Relaxed structures: I-42d AgInSe2(110) on P-3m1 Hf2N2S(01-11)

1 cell of AgInSe2(110) on 2 of Hf2N2S(01-11), with [1-1-1] along [2-1-10]; the film is strained by +2.9% and −3.4% in the plane and +0.9% along its normal. The learned potential PET-MAD placed the film on the substrate, for up to three pairs of terminations. DFT then relaxed up to 6 Å on each side of the interface, with the rest of the substrate held and the rest of the film rigid, and the same atoms of each slab alone.

The interface (11 Ag, 32 Hf, 11 In, 32 N, 16 S and 22 Se atoms), relaxed in r2SCAN+rVV10:
124
Lattice="-7.1416 0 0 1.7854 -7.1024 0 0 0 60.48" pbc="T T F"
N -5.362 -1.57 7.562
N -1.791 -1.57 7.562
S -5.351 -4.84 8.19
S -1.781 -4.84 8.19
Hf -3.576 -2.434 8.236
Hf -0.005 -2.434 8.236
Hf -3.578 -6.877 8.579
Hf -0.007 -6.877 8.579
N -3.577 -0.604 9.312
N -0.006 -0.604 9.312
N -3.57 -3.105 10.254
N 0.001 -3.105 10.254
Hf -5.356 -3.979 10.98
Hf -1.785 -3.979 10.98
S -3.572 -6.106 11.169
S -0.002 -6.106 11.169
Hf -3.57 -1.189 11.295
Hf 0.001 -1.189 11.295
N -5.356 -2.049 11.972
N -1.785 -2.049 11.972
N -5.356 -4.471 13.076
N -1.785 -4.471 13.076
Hf -3.571 -5.321 13.81
Hf 0 -5.321 13.81
S -3.571 -0.37 13.914
S 0 -0.37 13.914
Hf -5.356 -2.522 14.019
Hf -1.785 -2.522 14.019
N -3.571 -3.372 14.753
N 0 -3.372 14.753
N -3.571 -5.818 15.86
N 0 -5.818 15.86
Hf -5.356 -6.667 16.594
Hf -1.785 -6.667 16.594
S -5.356 -1.717 16.698
S -1.785 -1.717 16.698
Hf -3.571 -3.869 16.803
Hf 0 -3.869 16.803
N -5.356 -4.718 17.537
N -1.785 -4.718 17.537
N -3.571 -0.062 18.644
N 0 -0.062 18.644
Hf -5.356 -0.911 19.378
Hf -1.785 -0.911 19.378
S -3.571 -3.063 19.482
S 0 -3.063 19.482
Hf -5.356 -5.215 19.586
Hf -1.785 -5.215 19.586
N -3.571 -6.064 20.321
N 0 -6.064 20.321
N -5.356 -1.408 21.428
N -1.785 -1.408 21.428
Hf -3.571 -2.257 22.162
Hf 0 -2.257 22.162
S -5.356 -4.41 22.266
S -1.785 -4.41 22.266
Hf -3.571 -6.562 22.37
Hf 0 -6.562 22.37
N -3.571 -0.308 23.105
N 0 -0.308 23.105
N -0.013 -2.751 24.209
N -3.569 -2.74 24.203
Hf -5.35 -3.604 24.884
Hf -1.806 -3.585 24.93
S -3.57 -5.776 25.031
S -0.016 -5.745 25.019
Hf -3.571 -0.797 25.189
Hf -0.009 -0.808 25.182
N -5.36 -1.668 25.88
N -1.792 -1.665 25.933
N -5.316 -4.167 26.892
N -1.857 -4.144 26.953
Hf -0.026 -4.993 27.568
Hf -3.58 -5.002 27.721
S 1.772 -7.08 27.864
S -1.786 -7.029 27.935
Hf -5.404 -2.301 27.879
Hf -1.745 -2.241 28.007
N 0.022 -3.205 28.569
N -3.637 -3.069 28.695
Se -3.867 -5.455 30.653
Se -1.601 -1.298 30.688
In -3.578 -2.861 30.887
Ag 0.838 -5.892 31.225
Ag -0.683 -2.701 32.614
In -3.023 -6.614 32.842
Se -5.196 -2.056 32.761
Se -0.798 -5.289 33.09
Se -4.195 -5.535 34.919
Ag -4.026 -2.873 35.007
Se -1.554 -1.836 35.03
In 0.504 -6.358 35.079
Ag -3.128 -6.367 37.207
Se -0.656 -5.391 37.169
In -0.441 -2.788 37.18
Se -5.137 -1.908 37.214
Ag 0.444 -6.373 39.367
Se -4.229 -5.388 39.403
In -4.012 -2.784 39.39
Se -1.564 -1.91 39.357
Se -5.12 -1.84 41.541
In -3.119 -6.339 41.552
Se -0.674 -5.459 41.586
Ag -0.449 -2.816 41.579
Se -4.242 -5.461 43.729
Ag -4.02 -2.822 43.739
In 0.452 -6.336 43.762
Se -1.551 -1.836 43.775
Se -0.656 -5.391 45.913
In -0.441 -2.788 45.924
Ag -3.128 -6.367 45.951
Se -5.137 -1.908 45.958
Ag 0.46 -6.392 48.089
Se -4.206 -5.396 48.142
In -4.033 -2.797 48.128
Se -1.571 -1.927 48.125
Se -5.204 -1.806 50.22
In -3.009 -6.324 50.271
Se -0.617 -5.324 50.284
Ag -0.693 -2.557 50.571
Ag -3.488 -2.961 51.826
In 0.794 -6.758 51.888
Se -4.157 -5.52 52.437
Se -1.45 -1.859 52.961

The strained slab of I-42d AgInSe2(110) alone (11 Ag, 11 In and 22 Se atoms), relaxed in r2SCAN+rVV10:
44
Lattice="-7.1416 0 0 1.7854 -7.1024 0 0 0 35.84" pbc="T T F"
Se -1.599 -2.031 6.525
Se -4.285 -5.46 7.071
In -3.622 -3.029 7.602
Ag 0.54 -6.886 7.679
Ag -0.82 -2.551 8.951
In -3.155 -6.405 9.179
Se -5.292 -1.887 9.193
Se -0.776 -5.333 9.278
Se -4.278 -5.471 11.346
In 0.403 -6.29 11.385
Ag -4.084 -2.831 11.359
Se -1.607 -1.798 11.382
Se -0.701 -5.356 13.529
In -0.486 -2.754 13.54
Ag -3.172 -6.332 13.567
Se -5.182 -1.874 13.574
Ag 0.399 -6.338 15.727
Se -1.609 -1.876 15.717
Se -4.274 -5.353 15.763
In -4.057 -2.75 15.75
In -3.164 -6.305 17.912
Se -0.718 -5.425 17.946
Ag -0.494 -2.781 17.939
Se -5.164 -1.805 17.901
In 0.407 -6.301 20.122
Se -4.287 -5.427 20.089
Ag -4.065 -2.787 20.099
Se -1.595 -1.802 20.135
Ag -3.172 -6.332 22.311
Se -0.701 -5.356 22.273
In -0.486 -2.754 22.284
Se -5.182 -1.874 22.318
Ag 0.416 -6.357 24.449
Se -4.251 -5.361 24.502
In -4.078 -2.763 24.488
Se -1.615 -1.892 24.485
In -3.053 -6.29 26.631
Se -0.662 -5.289 26.644
Se -5.249 -1.772 26.58
Ag -0.738 -2.522 26.931
In 0.749 -6.723 28.248
Ag -3.533 -2.927 28.186
Se -4.202 -5.485 28.797
Se -1.495 -1.824 29.321
